Relaxed structures: P4/mmm TiAlN2(001) [rock salt (100)] on P4mm BaTiO3(100)

2 cells of TiAlN2(001) on 1 of BaTiO3(100), with [1-10] along [010]; the film is strained by −2.3% and −3.8% in the plane and +2.9% along its normal. The learned potential PET-MAD placed the film on the substrate, for up to three pairs of terminations. DFT then relaxed up to 6 Å on each side of the interface, with the rest of the substrate held and the rest of the film rigid, and the same atoms of each slab alone.

The strained slab of P4/mmm TiAlN2(001) [rock salt (100)] alone (6 Al, 12 N and 6 Ti atoms), relaxed in r2SCAN+rVV10:
24
Lattice="3.9762 0 0 0 4.0379 0 0 0 24" pbc="T T F"
Ti 0.008 1.995 6.631
N 1.996 1.995 6.596
N 0.008 4.014 6.582
Ti 1.996 4.014 6.631
N 0.008 1.996 8.724
Al 1.996 1.995 8.713
Al 0.007 4.014 8.714
N 1.996 4.014 8.724
Ti 0.008 1.995 10.88
N 1.996 1.995 10.88
N 0.008 4.014 10.881
Ti 1.996 4.014 10.88
N 0.008 1.995 13.032
Al 1.996 1.995 13.032
Al 0.008 4.014 13.032
N 1.996 4.014 13.032
Ti 0.009 1.993 15.169
N 1.997 1.994 15.168
N 0.009 4.013 15.168
Ti 1.997 4.012 15.169
Al 1.995 1.997 17.298
Al 0.007 4.016 17.298
N 0.005 1.995 17.382
N 1.993 4.014 17.382

The interface (6 Al, 5 Ba, 12 N, 15 O and 11 Ti atoms), relaxed in r2SCAN+rVV10:
49
Lattice="3.9762 0 0 0 4.0379 0 0 0 44.8" pbc="T T F"
Ba 0.01 0.02 7.12
O 1.981 1.968 7.075
O 3.968 1.98 8.986
Ti 2.004 2.074 8.968
O 1.986 3.969 8.978
Ba 0.004 0.014 11.025
O 1.986 1.972 11.015
O 0 1.974 12.985
Ti 1.988 2.087 12.985
O 1.988 3.953 12.985
Ba 0 0.013 14.974
O 1.988 1.974 14.974
O 0 1.974 16.962
Ti 1.988 2.087 16.962
O 1.988 3.953 16.962
Ba 0 0.013 18.95
O 1.988 1.974 18.95
Ti 1.991 2.043 20.887
O 3.975 1.976 20.969
O 1.988 3.973 20.962
Ba 0.002 4.016 22.916
O 1.989 1.989 22.964
Ti 1.99 1.989 24.817
O 0.002 1.988 25.036
O 1.99 4.009 25.012
Al 0.002 1.99 26.902
Al 1.99 4.008 26.872
N 1.991 1.99 27.023
N 0.002 4.009 27.163
Ti 1.991 1.99 29.2
Ti 0.003 4.009 29.16
N 0.003 1.99 29.282
N 1.991 4.009 29.299
Al 0.003 1.99 31.357
N 1.99 1.99 31.41
N 0.003 4.009 31.42
Al 1.991 4.009 31.355
N 0.003 1.99 33.554
Ti 1.991 1.99 33.554
Ti 0.003 4.009 33.554
N 1.991 4.009 33.554
Al 0.003 1.991 35.675
N 1.99 1.99 35.678
N 0.002 4.009 35.678
Al 1.991 4.01 35.675
Ti 1.989 1.989 37.724
Ti 0.001 4.008 37.724
N 0.002 1.99 37.817
N 1.99 4.009 37.817

The strained slab of P4/mmm TiAlN2(001) [rock salt (100)] alone (6 Al, 12 N and 6 Ti atoms), relaxed in r2SCAN+rVV10:
24
Lattice="3.9762 0 0 0 4.0379 0 0 0 24" pbc="T T F"
N 1.994 1.99 6.573
N 0.006 4.009 6.572
Al 0.006 1.99 6.67
Al 1.994 4.009 6.67
N 0.006 1.99 8.789
Ti 1.994 1.99 8.785
Ti 0.006 4.009 8.785
N 1.994 4.009 8.789
Al 0.006 1.99 10.925
Al 1.994 4.009 10.926
N 1.994 1.99 10.961
N 0.006 4.009 10.961
N 0.006 1.99 13.106
Ti 1.994 1.99 13.106
Ti 0.006 4.009 13.106
N 1.994 4.009 13.106
Al 0.006 1.991 15.228
N 1.993 1.99 15.231
N 0.005 4.009 15.231
Al 1.994 4.01 15.228
Ti 1.992 1.989 17.277
Ti 0.004 4.008 17.277
N 0.005 1.99 17.369
N 1.993 4.009 17.369
